Relaxed surfaces of HgAl2S4 (Fd-3m)

Miller indices refer to the conventional cell with roughly a = 10.3 Å. A slab's termination, or an adsorbate's site, needn't be the most stable one. Unless it was free, the lattice is the bulk crystal's, which may come from another functional.

A (311) slab (16 Al, 8 Hg and 32 S atoms), relaxed in r2SCAN with the first 22 atoms held:
56
Lattice="7.2958 0 0 -3.6479 12.0987 0 0 0 26.5838" pbc="T T F"
Al 1.824 2.75 11.099
Al 0 8.799 11.099
Al 3.648 8.799 11.099
Hg 5.472 0.55 11.487
S -1.824 10.317 11.643
S 1.824 10.185 11.923
S 0.219 4.334 12.016
S 3.429 4.334 12.016
Al 1.824 6.049 12.654
S 0.219 7.765 13.292
S 3.429 7.765 13.292
S 1.824 1.914 13.385
S 5.472 1.782 13.665
Hg -1.824 11.549 13.821
Al 0 3.3 14.209
Al 3.648 3.3 14.209
Al 1.824 9.349 14.209
Hg -1.824 7.149 14.598
S 1.824 4.818 14.754
S 5.472 4.686 15.034
S 0.219 10.933 15.127
S 3.429 10.933 15.127
S 4.365 7.053 6.783
S 5.414 0.969 6.889
S 1.773 0.711 7.357
Hg 1.631 10.87 7.774
Al -0.078 2.003 8.114
Al 3.651 2.067 8.148
S 5.503 3.611 8.292
Hg 2.855 5.95 8.327
Al -2.137 8.305 8.362
S 1.915 3.658 8.718
S -0.311 9.744 8.786
S 3.705 9.976 8.95
Al -1.868 11.575 9.485
S 3.41 1.088 10.217
S 0.228 1.171 10.233
S -1.838 7.337 10.385
S 1.85 7.262 10.453
Hg 5.481 4.58 10.567
Al 5.383 0.478 15.93
S -0.243 2.173 16.422
S 3.842 2.288 16.46
S 1.874 8.445 16.525
S -1.852 8.361 16.766
Al 5.693 3.999 17.205
Hg 2.316 6.021 17.166
Al 3.551 10.032 17.222
Hg 1.897 1.057 17.35
Al 0.011 9.735 17.722
S 1.759 11.373 18.02
S 0.136 5.086 18.194
Al -1.198 6.884 18.444
S -1.969 11.028 18.402
S 4.308 5.337 18.505
S -0.113 8.417 19.578

A (311) slab (32 Al, 16 Hg and 64 S atoms), relaxed in r2SCAN:
112
Lattice="12.6367 0 0 4.2122 13.9704 0 0 0 26.5838" pbc="T T F"
S 7.43 1.006 7.419
S 11.363 11.63 7.403
S 1.38 1.522 7.597
S 3.556 8.416 7.708
S 8.751 5.111 7.752
S 9.695 8.295 7.752
S 2.101 5.034 8.001
Al 7.94 7.094 7.968
S 4.282 12.083 8.02
Hg 11.897 2.024 8.581
Hg 14.039 9.18 8.571
Hg 9.409 11.173 8.586
Al 12.267 13.267 8.682
Al 2.957 2.902 8.814
Hg 7.672 2.9 8.801
Al 3.896 6.268 8.815
Al 4.997 9.992 8.79
Al 6.109 13.49 8.814
S 3.929 0.711 8.91
Al 10.448 6.38 8.861
S 6.108 7.68 9.043
S 4.989 4.192 9.327
S 7.107 11.241 9.352
S 10.333 0.439 9.537
S 11.561 4.35 9.531
S 12.513 7.434 9.527
S 13.755 11.354 9.61
Al 13.652 5.394 10.124
Al 15.777 12.428 10.15
S 2.149 3.39 10.921
S 3.091 6.448 10.941
S 4.358 10.378 10.946
S 5.205 13.443 10.939
S 11.728 13.547 10.949
Hg 5.058 0.385 11.04
S 9.682 6.61 11.046
S 8.498 3.151 11.198
S 10.624 10.139 11.162
Hg 7.26 7.345 11.358
Al 9.41 0.97 11.723
Al 4.245 4.4 11.663
Al 10.491 4.429 11.748
Al 11.563 8.017 11.749
Al 12.572 11.405 11.756
Al 6.397 11.465 11.772
S 12.452 5.779 12.249
Hg 1.018 1.606 12.281
Hg 3.128 8.605 12.267
S 14.548 12.772 12.265
S 11.29 2.297 12.546
S 5.243 2.412 12.582
S 6.169 5.507 12.601
S 13.422 9.3 12.59
S 7.408 9.466 12.629
S 8.347 12.553 12.629
Al 7.299 3.451 13.327
Al 9.55 10.519 13.257
S 8.502 1.418 13.954
S 9.441 4.504 13.955
S 3.427 4.67 13.994
S 10.68 8.464 13.983
S 11.605 11.559 14.001
S 5.559 11.674 14.037
S 2.301 1.198 14.319
Hg 13.721 5.365 14.316
S 4.397 8.192 14.335
Hg 15.831 12.365 14.302
Al 10.452 2.505 14.812
Al 4.277 2.566 14.828
Al 5.286 5.953 14.835
Al 6.358 9.542 14.836
Al 12.604 9.571 14.921
Al 7.439 13 14.861
Hg 9.589 6.626 15.225
S 6.225 3.832 15.422
S 8.351 10.82 15.386
S 7.167 7.361 15.538
Hg 11.791 13.586 15.544
S 5.121 0.423 15.635
S 11.644 0.527 15.645
S 12.491 3.592 15.638
S 13.757 7.522 15.643
S 14.7 10.581 15.662
Al 1.072 1.543 16.434
Al 3.197 8.576 16.46
S 3.094 2.616 16.974
S 6.516 13.531 17.047
S 4.336 6.536 17.057
S 5.288 9.62 17.053
S 9.742 2.729 17.232
S 11.86 9.779 17.257
S 10.741 6.291 17.541
Al 6.401 7.59 17.722
S 12.92 13.26 17.674
Al 10.74 0.48 17.769
Al 11.852 3.979 17.793
Al 12.953 7.703 17.769
Hg 9.177 11.071 17.783
Al 13.892 11.069 17.77
Al 4.582 0.703 17.902
Hg 7.44 2.797 17.997
Hg 2.81 4.791 18.013
Hg 4.952 11.946 18.003
S 12.567 1.888 18.563
Al 8.909 6.876 18.615
S 14.748 8.937 18.583
S 7.154 5.676 18.832
S 8.098 8.86 18.832
S 13.293 5.555 18.876
S 15.469 12.449 18.986
S 5.486 2.341 19.18
S 9.419 12.964 19.165

A (311) slab (16 Al, 8 Hg and 32 S atoms), relaxed in r2SCAN with the first 20 atoms held:
56
Lattice="7.2958 0 0 -3.6479 12.0987 0 0 0 27.4081" pbc="T T F"
Hg 5.472 0.55 11.394
S -1.824 10.317 11.55
S 1.824 10.185 11.83
S 0.219 4.334 11.923
S 3.429 4.334 11.923
Al 1.824 6.049 12.561
S 0.219 7.765 13.199
S 3.429 7.765 13.199
S 1.824 1.914 13.292
S 5.472 1.782 13.572
Hg -1.824 11.549 13.727
Al 0 3.3 14.116
Al 3.648 3.3 14.116
Al 1.824 9.349 14.116
Hg -1.824 7.149 14.505
S 1.824 4.818 14.661
S 5.472 4.686 14.941
S 0.219 10.933 15.034
S 3.429 10.933 15.034
Al 5.472 0.55 15.672
S 5.472 0.933 6.801
S 1.824 0.578 7.263
S 1.824 3.538 7.658
Al -0.051 1.99 7.948
Al 3.699 1.99 7.948
Hg 1.824 10.983 8.14
S 5.472 3.594 8.23
Hg 1.824 5.556 8.826
S -0.19 9.83 8.797
S 3.838 9.83 8.797
Al -1.824 11.424 9.273
S 0.265 1.235 10.136
S 3.383 1.235 10.136
Hg 5.472 4.957 10.23
S -1.824 7.393 10.336
S 1.824 7.274 10.437
Al -0.078 8.828 10.918
Al 3.726 8.828 10.918
Al 1.824 2.706 11.172
S -0.305 2.326 16.395
S 3.953 2.326 16.395
S 1.824 8.425 16.391
S -1.824 8.508 16.606
Hg 1.824 5.9 16.967
Al 5.472 4.173 17.143
Hg 1.824 1.689 17.219
Al 0.167 9.912 17.221
Al 3.481 9.912 17.221
S 1.824 11.462 17.864
S -1.824 11.371 18.047
S -0.271 5.37 18.312
S 3.919 5.37 18.312
Al -1.824 7.122 18.439
S -0.039 8.633 19.445
S 3.687 8.633 19.445
Al -1.824 9.802 19.556

A (100) slab (16 Al, 8 Hg and 32 S atoms), relaxed in r2SCAN with the first 26 atoms held:
56
Lattice="7.2958 0 0 0 14.5916 0 0 0 24.4578" pbc="T T F"
S 1.605 1.824 10.785
S 5.691 1.824 10.785
S 1.605 9.12 10.785
S 5.691 9.12 10.785
Al 0 0 10.939
Al 0 3.648 10.939
Al 0 7.296 10.939
Al 0 10.944 10.939
S 1.605 5.472 11.094
S 5.691 5.472 11.094
S 1.605 12.768 11.094
S 5.691 12.768 11.094
Hg 3.648 1.824 12.229
Hg 3.648 9.12 12.229
S 0 3.867 13.364
S 0 7.077 13.364
S 0 11.162 13.364
S 0 14.373 13.364
Al 1.824 5.472 13.519
Al 5.472 5.472 13.519
Al 1.824 12.768 13.519
Al 5.472 12.768 13.519
S 3.648 3.867 13.673
S 3.648 7.077 13.673
S 3.648 11.162 13.673
S 3.648 14.373 13.673
Hg 0 12.768 7.855
S 3.648 3.468 7.964
S 3.648 7.476 7.964
S 3.648 0.402 8.073
S 3.648 10.542 8.073
S 0 0.473 8.179
S 0 10.471 8.179
Al 1.938 2.012 8.527
Al 5.358 2.012 8.527
S 0 3.472 8.476
S 0 7.471 8.476
Al 1.938 8.932 8.527
Al 5.358 8.932 8.527
Hg 3.648 12.768 9.242
Hg 3.648 5.472 9.531
Hg 0 1.966 15.061
Hg 0 8.978 15.061
Al 3.648 0.378 15.889
Al 3.648 10.565 15.889
Al 3.648 3.777 15.95
S 1.985 5.472 16.022
S 5.311 5.472 16.022
Al 3.648 7.167 15.95
S 2.237 12.768 16.11
S 5.059 12.768 16.11
S 2.1 1.918 16.461
S 5.196 1.918 16.461
S 2.1 9.026 16.461
S 5.196 9.026 16.461
Hg 0 12.768 16.561

A (110) slab (12 Al, 6 Hg and 24 S atoms), relaxed in r2SCAN with the first 14 atoms held:
42
Lattice="7.2958 0 0 0 10.3178 0 0 0 23.4784" pbc="T T F"
S 5.472 0.155 10.718
S 1.824 10.163 10.718
Al 5.472 2.579 10.937
Al 1.824 7.738 10.937
S 5.472 5.004 11.155
S 1.824 5.314 11.155
Hg 1.824 1.29 12.761
S 3.867 2.734 12.761
S 7.077 2.734 12.761
Al 0 5.159 12.761
Al 3.648 5.159 12.761
S 0.219 7.584 12.761
S 3.429 7.584 12.761
Hg 5.472 9.028 12.761
S 5.472 4.356 6.674
S 1.824 5.961 6.674
S 5.472 0.233 7.454
S 1.824 10.085 7.454
Al 5.472 2.5 7.851
Al 1.824 7.818 7.851
Hg 1.824 4.385 8.494
Hg 5.472 5.933 8.494
Al 0 0 9.023
Al 3.648 0 9.023
S 3.679 2.477 9.295
S 7.265 2.477 9.295
S 0.031 7.841 9.295
S 3.617 7.841 9.295
S 5.472 5.014 14.479
S 1.824 5.304 14.479
Al 5.472 2.599 14.631
Al 1.824 7.719 14.631
S 5.472 0.208 14.666
S 1.824 10.11 14.666
Hg 1.824 3.311 15.901
Hg 5.472 7.007 15.901
Al 0 0 15.973
Al 3.648 0 15.973
S 3.883 2.161 16.592
S 7.061 2.161 16.592
S 0.235 8.156 16.592
S 3.413 8.156 16.592

A (210) slab (20 Al, 10 Hg and 40 S atoms), relaxed in r2SCAN with the first 28 atoms held:
70
Lattice="10.3178 0 0 -5.1589 11.5357 0 0 0 25.3063" pbc="T T F"
Hg 6.449 2.884 10.531
S -0.155 6.852 10.9
S 2.425 1.361 11.038
Al 0 1.154 11.107
Al -2.579 6.921 11.107
S 7.893 0.946 11.177
S 5.314 6.991 11.315
Hg -1.29 10.959 11.684
S 0.155 3.392 12.054
S 2.734 9.436 12.192
Al 2.579 3.461 12.261
S -2.734 9.021 12.33
Al 5.159 9.229 12.261
S 5.004 3.53 12.468
Hg 1.29 7.498 12.838
S 5.004 11.467 13.207
S 7.584 5.975 13.345
Al 7.738 0 13.415
Al 5.159 5.768 13.415
S 2.734 5.56 13.484
S 5.314 0.069 13.622
Hg -1.29 4.037 13.991
S 5.314 8.006 14.361
S 2.734 2.515 14.499
S 7.584 2.1 14.637
Al 5.159 2.307 14.568
Al -2.579 8.075 14.568
S -0.155 8.144 14.776
S 6.86 0.284 6.513
S 5.913 6.003 6.96
S 2.886 0.661 7.347
Hg 8.51 1.415 7.717
S -0.204 5.923 7.665
Al 5.152 0.552 7.918
Al -2.482 6.129 7.99
S 4.984 2.693 8.519
Hg -3.406 10.395 8.501
S 2.433 8.368 8.637
S 0.023 2.364 8.913
Hg 4.499 6.677 8.854
Al 0.188 7.891 8.912
S -2.242 8.202 8.94
Al 2.764 2.378 9.012
S 0.233 10.454 9.554
S 2.384 4.484 9.845
Al 0.021 4.65 9.879
S 7.925 4.866 9.927
S 4.987 10.479 10.045
Al 2.539 10.181 10.069
Hg 1.257 0.654 15.292
S 4.977 4.541 15.584
S 2.457 10.431 15.637
S -2.362 10.182 15.679
Al 0.105 10.434 15.876
S 0.129 4.716 15.973
Al 2.527 4.437 16.11
Al 7.693 1.032 16.671
S -2.353 6.852 16.707
Al 0.089 7.105 16.749
S 5.327 1.096 16.76
S 2.368 6.662 16.985
S -0.336 0.805 17.144
Hg 6.816 4.484 17.171
Al 0.052 2.986 17.547
Hg 4.265 8.085 17.487
Al -2.491 8.937 17.61
S 2.196 3.227 18.017
S -0.211 9.084 17.988
S 8.146 2.916 18.347
S 5.964 9.147 18.767
